Relaxed point defects in CaGa2O4 (Pnma)

Each is one defect in a periodic cell, named by the atoms that it adds and removes. Nearby atoms may have rearranged, and its site needn't be the most stable one. Unless it was free, the lattice is the bulk crystal's, which may come from another functional.

One interstitial Mg atom (Ca16Ga32MgO64, charge +2), loosely relaxed in r2SCAN:
113
Lattice="-9.1143 -5.9678 0 9.1143 -5.9678 0 0 -5.9678 10.5643" pbc="T T T"
O 1.096 -9.716 0.235
O 1.095 -6.694 0.235
O 1.106 -3.609 0.203
O 1.106 -0.863 0.203
O -5.375 -6.808 0.695
O 3.739 -3.632 0.693
O 3.818 -9.721 0.763
O 3.818 -6.689 0.762
Ga -0.725 -9.704 1.108
Ga -0.726 -6.707 1.108
Ga 8.359 -6.716 1.121
Ga -0.754 -3.724 1.122
Ga -3.935 -8.204 1.16
Ga 5.148 -8.206 1.174
Ga -3.953 -5.204 1.194
Ga 5.161 -5.239 1.192
Ca 2.214 -11.193 1.637
Ca 2.221 -8.205 1.643
Ca 2.214 -5.216 1.636
O -2.707 -9.702 1.676
O -2.707 -6.708 1.678
O 6.423 -6.713 1.707
O -2.691 -3.73 1.707
Ca -6.954 -8.205 2.2
O -0.207 -11.208 2.286
O -0.236 -8.205 2.284
O -0.206 -5.202 2.286
O -0.234 -2.236 2.322
O -4.79 -8.206 3.015
O 4.313 -8.206 2.974
O -4.817 -5.253 2.972
O 4.298 -5.192 2.971
Ca -2.334 -11.19 3.642
O 1.87 -9.699 3.585
Ca -2.337 -8.206 3.644
Ca 6.737 -8.205 3.631
O 1.87 -6.711 3.585
Ca -2.334 -5.22 3.643
O 1.845 -12.659 3.716
O 1.844 -3.752 3.716
Ga 0.588 -11.171 4.126
Ga 0.597 -8.205 4.098
Ga 0.587 -5.239 4.127
Ga -5.265 -9.716 4.239
Ga 3.812 -9.697 4.171
Ga -8.655 -8.204 4.235
Ga -5.265 -6.697 4.24
Ga 3.812 -6.716 4.171
O -0.769 -12.675 4.544
O -0.743 -9.698 4.501
O -0.744 -6.714 4.501
O -0.769 -3.734 4.544
O 5.634 -9.702 5.016
O 5.634 -6.71 5.015
O -3.458 -9.696 5.061
O -3.458 -6.715 5.061
O -5.607 -11.193 5.516
O 3.506 -11.186 5.516
O -5.607 -8.206 5.533
O 3.501 -8.205 5.503
O 0.724 -8.205 6.048
O 0.728 -14.172 6.11
O 0.732 -11.18 6.059
O 0.732 -5.23 6.06
Ga 5.34 -8.205 6.346
Ga -3.78 -11.185 6.364
Ga 5.333 -11.194 6.364
Ga -0.615 -9.701 6.436
Ga -3.802 -8.204 6.408
Ga -0.615 -6.709 6.436
Ga -0.594 -12.665 6.487
Ga 8.52 -9.712 6.486
Ca 2.343 -12.675 6.909
Ca -6.771 -9.704 6.909
Ca 2.34 -9.697 6.873
Ca 2.341 -6.714 6.873
O -1.852 -14.172 6.99
O -1.863 -11.183 6.982
O -1.865 -8.205 7.001
O -1.864 -5.226 6.982
O -4.244 -12.669 7.524
O 4.869 -9.709 7.524
O 4.796 -12.671 7.581
O -4.317 -9.707 7.581
O 0.246 -15.675 8.295
O 0.246 -12.67 8.297
O 0.195 -9.722 8.263
O 0.195 -6.689 8.264
O 2.775 -8.205 8.675
O 2.684 -14.174 8.864
Ca -2.135 -12.685 8.937
O -6.397 -11.202 8.858
O 2.716 -11.177 8.857
Ca -2.264 -9.719 8.914
Ca 6.978 -9.693 8.936
Ca -2.265 -6.691 8.914
Ga -4.99 -12.586 9.257
Ga 4.122 -9.79 9.256
Ga 0.419 -8.207 9.328
Ga 3.945 -12.702 9.388
Ga -5.167 -9.676 9.389
Ga 0.765 -14.174 9.467
Ga -8.343 -11.19 9.462
Ga 0.772 -11.188 9.463
O -3.787 -14.173 9.763
O -3.782 -11.197 9.826
O 5.33 -11.181 9.824
O -3.839 -8.205 9.801
O -1.045 -14.174 10.346
O -1.031 -11.157 10.349
O 8.083 -11.222 10.348
O -1.171 -8.205 10.359
Mg 2.553 -8.203 10.501

One interstitial Mg atom (Ca16Ga32MgO64), loosely relaxed in r2SCAN:
113
Lattice="-9.1143 -5.9678 0 9.1143 -5.9678 0 0 -5.9678 10.5643" pbc="T T T"
O 1.146 -9.706 0.215
O -8.052 -6.723 0.205
O 1.147 -6.707 0.216
O 1.062 -3.723 0.206
Mg -2.585 -8.205 0.688
O 3.861 -9.709 0.773
O -5.395 -6.685 0.753
O 3.86 -6.702 0.773
O 3.72 -3.756 0.754
Ga -0.545 -9.834 1.132
Ga 8.341 -6.725 1.075
Ga -0.545 -6.582 1.134
Ga -0.774 -3.724 1.076
Ga 5.183 -8.205 1.171
Ga -3.912 -5.252 1.188
Ga 5.203 -5.192 1.187
Ca 2.281 -8.206 1.632
Ca 2.252 -11.198 1.669
O -2.39 -9.934 1.681
Ga -4.522 -8.205 1.709
O 6.44 -6.735 1.699
O -2.391 -6.479 1.683
Ca 2.252 -5.213 1.671
O -2.674 -3.709 1.7
Ca 1.925 -2.238 1.651
O -0.177 -8.207 2.235
O -0.107 -11.278 2.285
O -0.107 -5.137 2.287
O -0.279 -2.24 2.296
O 4.336 -8.205 2.992
O -4.787 -5.262 3.009
O 4.327 -5.181 3.009
O -5.472 -8.205 3.228
O 1.891 -9.687 3.581
Ca -2.312 -8.206 3.62
Ca 6.762 -8.206 3.648
O 1.891 -6.726 3.582
O 1.782 -12.63 3.687
Ca -2.333 -11.197 3.657
Ca -2.332 -5.215 3.658
O 1.781 -3.782 3.687
Ga 0.591 -11.185 4.122
Ga -8.552 -8.206 4.149
Ga 0.626 -8.207 4.082
Ga 0.592 -5.228 4.125
Ga 3.823 -9.693 4.175
Ga 3.823 -6.719 4.176
Ga -5.408 -9.735 4.309
Ga -5.406 -6.675 4.309
O -0.774 -12.689 4.534
O -0.726 -9.7 4.487
O -0.726 -6.714 4.488
O -0.774 -3.724 4.535
O -3.521 -9.671 5.022
O 5.622 -9.704 5.044
O -3.52 -6.74 5.022
O 5.622 -6.707 5.044
O -5.643 -11.204 5.549
O 3.472 -11.174 5.549
O 3.491 -8.206 5.513
O -5.647 -8.205 5.698
O 0.758 -8.207 6.022
O 0.74 -14.175 6.074
O 0.743 -11.177 6.058
O 0.742 -5.236 6.061
Ga -0.569 -12.681 6.445
Ga -3.801 -11.183 6.376
Ga 5.313 -11.194 6.376
Ga -0.569 -9.689 6.441
Ga 8.544 -9.702 6.446
Ga -3.81 -8.204 6.4
Ga 5.305 -8.205 6.386
Ga -0.57 -6.726 6.442
O -1.851 -11.176 6.95
Ca 2.363 -9.688 6.931
Ca 2.363 -6.724 6.932
O -1.853 -14.174 6.964
Ca 2.338 -12.673 6.98
Ca -6.776 -9.707 6.982
O -1.849 -8.207 6.959
O -1.851 -5.237 6.951
O -4.308 -12.665 7.548
O 4.806 -9.713 7.548
O 4.843 -12.663 7.591
O -4.271 -9.715 7.591
O 0.265 -15.674 8.272
O 0.266 -12.675 8.271
O 0.262 -9.683 8.251
O 0.261 -6.733 8.251
Ca -2.165 -12.638 8.814
Ca 6.948 -9.742 8.816
O 2.719 -14.173 8.888
O -6.394 -11.197 8.863
O 2.72 -11.182 8.863
Ca -2.194 -9.692 8.912
O 2.724 -8.206 8.856
Ca -2.195 -6.721 8.912
Ga 0.793 -14.174 9.444
Ga -5.094 -12.712 9.398
Ga 3.999 -12.663 9.4
Ga -8.326 -11.219 9.438
Ga 0.79 -11.164 9.439
Ga -5.114 -9.715 9.401
Ga 4.02 -9.664 9.398
Ga 0.766 -8.208 9.438
O -3.725 -14.173 9.654
O -3.779 -11.22 9.813
O 5.334 -11.159 9.812
O -3.793 -8.205 9.793
O -1.009 -14.174 10.262
O -1.011 -11.173 10.283
O 8.103 -11.211 10.282
O -1.075 -8.208 10.313

One interstitial Mg atom (Ca16Ga32MgO64, charge +1, atomic moments summing to 0.8 μB), loosely relaxed in r2SCAN:
113
Lattice="-9.1143 -5.9678 0 9.1143 -5.9678 0 0 -5.9678 10.5643" pbc="T T T"
O 1.143 -9.707 0.223
O -8.062 -6.723 0.221
O 1.143 -6.703 0.226
O 1.052 -3.721 0.223
Mg -2.51 -8.206 0.695
O -5.425 -6.672 0.729
O 3.688 -3.771 0.729
O 3.853 -9.705 0.776
O 3.852 -6.704 0.775
Ga -0.548 -9.832 1.145
Ga 8.341 -6.728 1.08
Ga -0.55 -6.581 1.148
Ga -0.775 -3.717 1.081
Ga 5.176 -8.204 1.176
Ga -3.923 -5.215 1.194
Ga 5.191 -5.228 1.194
Ga -4.619 -8.206 1.412
Ca 2.28 -8.205 1.638
Ca 2.243 -11.193 1.671
O -2.49 -9.858 1.727
O 6.441 -6.727 1.704
O -2.491 -6.554 1.728
Ca 2.242 -5.219 1.673
O -2.675 -3.715 1.705
Ca 1.913 -2.238 1.706
O -0.22 -8.207 2.228
O -0.137 -11.269 2.302
O -0.138 -5.144 2.303
O -0.285 -2.239 2.308
O 4.334 -8.205 2.993
O -4.787 -5.253 3
O 4.328 -5.191 3
O -5.081 -8.207 3.162
O 1.831 -12.676 3.648
O 1.878 -9.693 3.578
O 1.877 -6.72 3.579
O 1.832 -3.737 3.648
Ca -2.324 -11.199 3.67
Ca -2.373 -8.207 3.656
Ca 6.766 -8.206 3.656
Ca -2.324 -5.214 3.67
Ga 0.608 -11.193 4.128
Ga 0.604 -8.207 4.09
Ga 0.608 -5.219 4.129
Ga 3.824 -9.695 4.177
Ga -8.551 -8.207 4.171
Ga 3.823 -6.718 4.178
Ga -5.366 -9.726 4.274
Ga -5.366 -6.688 4.274
O -0.747 -12.689 4.537
O -0.732 -9.692 4.492
O -0.732 -6.722 4.492
O -0.748 -3.725 4.538
O 5.63 -9.702 5.047
O 5.63 -6.709 5.047
O -3.502 -9.69 5.053
O -3.502 -6.722 5.052
O -5.635 -11.201 5.533
O 3.48 -11.178 5.532
O 3.494 -8.206 5.509
O -5.639 -8.206 5.631
O 0.753 -8.207 6.031
O 0.751 -14.174 6.086
O 0.751 -11.181 6.054
O 0.75 -5.233 6.055
Ga -3.799 -11.184 6.379
Ga 5.316 -11.194 6.378
Ga -0.574 -9.689 6.446
Ga -3.811 -8.205 6.412
Ga 5.312 -8.206 6.373
Ga -0.575 -6.727 6.446
Ga -0.562 -12.679 6.457
Ga 8.552 -9.703 6.457
Ca 2.353 -9.69 6.912
Ca 2.352 -6.722 6.913
O -1.848 -14.174 6.971
Ca 2.351 -12.673 6.964
O -1.847 -11.179 6.959
Ca -6.764 -9.708 6.965
O -1.854 -8.207 6.97
O -1.846 -5.234 6.959
O -4.295 -12.675 7.555
O 4.828 -12.665 7.594
O -4.286 -9.713 7.594
O 4.819 -9.704 7.555
O 0.269 -15.678 8.278
O 0.269 -12.668 8.277
O 0.254 -9.688 8.263
O 0.254 -6.726 8.264
Ca -2.174 -12.632 8.813
Ca 6.94 -9.749 8.813
O 2.718 -14.174 8.884
O -6.397 -11.196 8.859
O 2.718 -11.184 8.858
Ca -2.199 -9.694 8.92
O 2.724 -8.206 8.852
Ca -2.199 -6.719 8.919
Ga 0.801 -14.172 9.44
Ga -5.116 -12.681 9.357
Ga 3.993 -12.672 9.402
Ga -8.331 -11.215 9.444
Ga 0.786 -11.165 9.446
Ga -5.119 -9.706 9.403
Ga 3.998 -9.698 9.357
Ga 0.766 -8.208 9.445
O -3.761 -14.174 9.74
O -3.787 -11.223 9.821
O 5.327 -11.157 9.821
O -3.794 -8.205 9.8
O -0.998 -14.175 10.236
O -1.029 -11.194 10.319
O 8.084 -11.188 10.318
O -1.079 -8.207 10.322

One interstitial Mg atom (Ca16Ga32MgO64, charge +2), loosely relaxed in HSE06:
113
Lattice="-9.1143 -5.9678 0 9.1143 -5.9678 0 0 -5.9678 10.5643" pbc="T T T"
O 1.095 -9.719 0.237
O 1.095 -6.692 0.237
O 1.101 -3.604 0.2
O 1.101 -0.87 0.201
O -5.375 -6.813 0.688
O 3.739 -3.629 0.688
O 3.819 -9.723 0.758
O 3.819 -6.687 0.758
Ga -0.72 -9.704 1.112
Ga -0.72 -6.707 1.112
Ga 8.357 -6.716 1.129
Ga -0.758 -3.727 1.128
Ga -3.94 -8.205 1.158
Ga 5.147 -8.205 1.173
Ga -3.948 -5.203 1.192
Ga 5.166 -5.24 1.192
Ca 2.217 -11.2 1.628
Ca 2.222 -8.205 1.642
Ca 2.217 -5.21 1.628
O -2.71 -9.7 1.674
O -2.71 -6.71 1.674
O 6.42 -6.714 1.705
O -2.694 -3.729 1.705
Ca -6.956 -8.205 2.211
O -0.21 -11.208 2.287
O -0.236 -8.205 2.285
O -0.21 -5.202 2.287
O -0.24 -2.238 2.322
O -4.795 -8.205 3.018
O 4.311 -8.205 2.971
O -4.813 -5.25 2.968
O 4.3 -5.192 2.968
Ca -2.333 -11.189 3.646
O 1.869 -9.698 3.586
Ca -2.339 -8.205 3.646
Ca 6.732 -8.205 3.634
O 1.869 -6.712 3.586
Ca -2.333 -5.22 3.647
O 1.843 -12.66 3.716
O 1.843 -3.751 3.715
Ga 0.594 -11.172 4.128
Ga 0.6 -8.205 4.102
Ga 0.594 -5.238 4.128
Ga -5.26 -9.715 4.234
Ga 3.814 -9.695 4.166
Ga -8.661 -8.205 4.244
Ga -5.26 -6.695 4.235
Ga 3.814 -6.715 4.167
O -0.742 -9.699 4.503
O -0.742 -6.711 4.503
O -0.769 -12.678 4.551
O -0.769 -3.732 4.551
O 5.632 -9.701 5.013
O 5.632 -6.707 5.013
O -3.459 -9.695 5.061
O -3.459 -6.715 5.061
O -5.606 -11.193 5.513
O 3.509 -11.185 5.514
O -5.605 -8.205 5.535
O 3.505 -8.205 5.501
O 0.723 -8.206 6.045
O 0.729 -14.173 6.113
O 0.732 -11.18 6.06
O 0.732 -5.231 6.059
Ga 5.341 -8.204 6.345
Ga -3.78 -11.182 6.362
Ga 5.334 -11.195 6.363
Ga -0.615 -9.7 6.434
Ga -3.806 -8.205 6.413
Ga -0.615 -6.711 6.434
Ga -0.596 -12.664 6.489
Ga 8.518 -9.714 6.489
Ca 2.345 -12.674 6.904
Ca -6.77 -9.705 6.904
Ca 2.342 -9.691 6.874
Ca 2.342 -6.72 6.874
O -1.85 -14.173 6.99
O -1.86 -11.182 6.98
O -1.866 -8.206 6.996
O -1.86 -5.229 6.981
O -4.233 -12.664 7.52
O 4.881 -9.712 7.52
O 4.797 -12.67 7.584
O -4.317 -9.707 7.584
O 0.248 -15.677 8.299
O 0.247 -12.671 8.299
O 0.191 -9.721 8.268
O 0.192 -6.691 8.268
O 2.797 -8.206 8.667
O 2.683 -14.173 8.869
Ca -2.13 -12.687 8.943
O -6.397 -11.201 8.856
O 2.717 -11.177 8.856
Ca -2.272 -9.721 8.916
Ca 6.984 -9.692 8.943
Ca -2.272 -6.69 8.916
Ga -4.986 -12.588 9.249
Ga 4.128 -9.789 9.249
Ga 0.389 -8.206 9.334
Ga 3.938 -12.701 9.39
Ga -5.176 -9.676 9.39
Ga 0.765 -14.174 9.468
Ga -8.344 -11.19 9.462
Ga 0.77 -11.19 9.461
O -3.778 -14.172 9.767
O -3.783 -11.203 9.828
O 5.331 -11.174 9.828
O -3.846 -8.205 9.804
O -1.038 -14.173 10.348
O -1.028 -11.154 10.35
O 8.086 -11.225 10.35
O -1.186 -8.206 10.361
Mg 2.552 -8.204 10.488

One interstitial Mg atom (Ca16Ga32MgO64, charge +1, atomic moments summing to 0.8 μB), relaxed in HSE06:
113
Lattice="-9.1143 -5.9678 0 9.1143 -5.9678 0 0 -5.9678 10.5643" pbc="T T T"
O 1.134 -9.709 0.23
O -8.065 -6.726 0.22
O 1.134 -6.704 0.23
O 1.049 -3.719 0.219
Mg -2.517 -8.206 0.687
O -5.428 -6.686 0.734
O 3.687 -3.758 0.735
O 3.854 -9.709 0.769
O 3.855 -6.704 0.769
Ga 8.336 -6.729 1.079
Ga -0.778 -3.714 1.078
Ga -0.551 -9.839 1.155
Ga 5.177 -8.206 1.172
Ga -0.55 -6.572 1.156
Ga -3.91 -5.212 1.193
Ga 5.205 -5.232 1.193
Ga -4.63 -8.206 1.433
Ca 2.275 -8.206 1.632
Ca 2.247 -11.193 1.662
O -2.48 -9.863 1.728
O 6.438 -6.731 1.701
O -2.48 -6.549 1.729
Ca 2.248 -5.22 1.663
O -2.676 -3.713 1.701
Ca 1.882 -2.238 1.701
O -0.222 -8.205 2.229
O -0.13 -11.275 2.303
O -0.129 -5.136 2.303
O -0.289 -2.238 2.305
O 4.334 -8.206 2.989
O -4.784 -5.256 2.996
O 4.33 -5.189 2.996
O -5.096 -8.206 3.174
O 1.881 -9.693 3.577
O 1.881 -6.719 3.577
O 1.83 -12.677 3.65
Ca -2.321 -11.197 3.676
Ca -2.359 -8.206 3.671
Ca 6.767 -8.206 3.657
Ca -2.32 -5.215 3.677
O 1.83 -3.734 3.65
Ga 0.615 -11.194 4.129
Ga 0.609 -8.206 4.093
Ga 0.616 -5.218 4.129
Ga 3.828 -9.693 4.173
Ga -8.552 -8.206 4.176
Ga 3.828 -6.719 4.172
Ga -5.368 -9.729 4.281
Ga -5.368 -6.683 4.281
O -0.747 -12.689 4.54
O -0.727 -9.692 4.496
O -0.727 -6.72 4.496
O -0.747 -3.723 4.54
O 5.628 -9.703 5.045
O 5.628 -6.709 5.045
O -3.503 -9.689 5.053
O -3.503 -6.723 5.053
O -5.634 -11.202 5.532
O 3.48 -11.179 5.532
O 3.495 -8.207 5.508
O -5.639 -8.206 5.639
O 0.751 -8.207 6.03
O 0.751 -14.174 6.085
O 0.751 -11.181 6.051
O 0.751 -5.233 6.051
Ga -3.8 -11.185 6.38
Ga 5.314 -11.194 6.38
Ga -0.577 -9.689 6.446
Ga -3.814 -8.206 6.415
Ga 5.309 -8.206 6.375
Ga -0.577 -6.725 6.446
Ga -0.563 -12.679 6.455
Ga 8.552 -9.704 6.455
Ca 2.353 -9.69 6.908
Ca 2.353 -6.723 6.908
O -1.847 -14.174 6.966
Ca 2.348 -12.674 6.966
O -1.845 -11.181 6.959
Ca -6.765 -9.707 6.966
O -1.853 -8.206 6.97
O -1.845 -5.232 6.959
O -4.298 -12.673 7.551
O 4.83 -12.665 7.596
O -4.285 -9.715 7.596
O 4.815 -9.707 7.551
O 0.273 -15.68 8.277
O 0.273 -12.67 8.277
O 0.257 -9.688 8.262
O 0.257 -6.725 8.262
Ca -2.17 -12.637 8.812
Ca 6.944 -9.743 8.811
O 2.726 -8.206 8.848
O 2.717 -14.174 8.889
O -6.396 -11.197 8.865
O 2.718 -11.183 8.866
Ca -2.198 -9.693 8.92
Ca -2.198 -6.719 8.92
Ga 0.796 -14.175 9.44
Ga -5.116 -12.688 9.359
Ga 3.992 -12.671 9.402
Ga -8.334 -11.217 9.443
Ga 0.78 -11.165 9.443
Ga -5.122 -9.708 9.401
Ga 3.998 -9.691 9.359
Ga 0.765 -8.206 9.438
O -3.759 -14.173 9.723
O -3.791 -11.229 9.828
O 5.323 -11.15 9.828
O -3.796 -8.206 9.8
O -0.999 -14.175 10.228
O -1.029 -11.186 10.316
O 8.085 -11.194 10.315
O -1.079 -8.206 10.317

One interstitial Mg atom (Ca16Ga32MgO64), loosely relaxed in HSE06:
113
Lattice="-9.1143 -5.9678 0 9.1143 -5.9678 0 0 -5.9678 10.5643" pbc="T T T"
O 1.141 -9.707 0.22
O -8.054 -6.726 0.205
O 1.143 -6.705 0.219
O 1.061 -3.718 0.204
Mg -2.584 -8.205 0.69
O 3.86 -9.709 0.769
O -5.395 -6.685 0.751
O 3.86 -6.703 0.769
O 3.718 -3.759 0.75
Ga -0.544 -9.836 1.14
Ga 8.342 -6.724 1.078
Ga -0.542 -6.576 1.139
Ga -0.772 -3.719 1.077
Ga 5.183 -8.206 1.167
Ga -3.911 -5.251 1.184
Ga 5.203 -5.193 1.184
Ca 2.285 -8.206 1.626
Ca 1.928 -2.238 1.648
Ca 2.26 -11.207 1.663
O -2.389 -9.94 1.678
Ga -4.541 -8.207 1.715
O 6.438 -6.736 1.695
O -2.389 -6.471 1.679
Ca 2.261 -5.205 1.664
O -2.676 -3.708 1.695
O -0.177 -8.205 2.238
O -0.101 -11.279 2.285
O -0.101 -5.132 2.285
O -0.273 -2.238 2.295
O 4.337 -8.206 2.991
O -4.786 -5.261 3.007
O 4.328 -5.185 3.007
O -5.484 -8.207 3.23
O 1.892 -9.688 3.578
Ca -2.309 -8.206 3.629
Ca 6.762 -8.206 3.649
O 1.893 -6.724 3.578
O 1.775 -12.629 3.693
Ca -2.335 -11.194 3.658
Ca -2.334 -5.218 3.658
O 1.776 -3.781 3.692
Ga 0.595 -11.185 4.127
Ga 0.635 -8.206 4.084
Ga 0.596 -5.227 4.126
Ga 3.824 -9.692 4.172
Ga -8.552 -8.206 4.156
Ga 3.824 -6.72 4.173
Ga -5.409 -9.735 4.304
Ga -5.409 -6.679 4.303
O -0.777 -12.688 4.538
O -0.724 -9.698 4.491
O -0.724 -6.714 4.492
O -0.776 -3.724 4.537
O -3.525 -9.672 5.026
O 5.62 -9.706 5.043
O -3.525 -6.74 5.026
O 5.62 -6.706 5.044
O -5.64 -11.201 5.546
O 3.475 -11.18 5.545
O 3.494 -8.207 5.512
O -5.648 -8.207 5.702
O 0.754 -8.207 6.02
O 0.736 -14.174 6.075
O 0.74 -11.178 6.059
O 0.74 -5.236 6.058
Ga -0.571 -12.68 6.445
Ga -3.804 -11.186 6.381
Ga 5.311 -11.194 6.381
Ga -0.57 -9.69 6.444
Ga 8.543 -9.702 6.445
Ga -3.816 -8.206 6.404
Ga 5.302 -8.206 6.388
Ga -0.57 -6.725 6.443
O -1.851 -11.178 6.949
Ca 2.363 -9.692 6.925
Ca 2.363 -6.722 6.924
O -1.851 -5.235 6.949
O -1.853 -14.174 6.965
Ca 2.333 -12.674 6.98
Ca -6.781 -9.707 6.981
O -1.849 -8.206 6.955
O -4.308 -12.667 7.548
O 4.806 -9.713 7.547
O 4.843 -12.663 7.593
O -4.271 -9.717 7.593
O 0.266 -15.673 8.275
O 0.266 -12.676 8.275
O 0.265 -9.68 8.25
O 0.265 -6.732 8.25
Ca -2.167 -12.634 8.814
Ca 6.948 -9.746 8.814
O 2.721 -14.174 8.89
O -6.391 -11.196 8.863
O 2.722 -11.185 8.862
Ca -2.194 -9.691 8.913
O 2.729 -8.206 8.852
Ca -2.195 -6.72 8.913
Ga 0.794 -14.174 9.445
Ga -5.094 -12.713 9.402
Ga 3.998 -12.662 9.402
Ga -8.323 -11.221 9.437
Ga 0.791 -11.16 9.436
Ga -5.115 -9.716 9.403
Ga 4.019 -9.666 9.401
Ga 0.767 -8.206 9.434
O -3.725 -14.174 9.651
O -3.779 -11.221 9.815
O 5.335 -11.158 9.815
O -3.793 -8.206 9.793
O -1.008 -14.173 10.259
O -1.005 -11.166 10.281
O 8.108 -11.213 10.281
O -1.073 -8.205 10.312
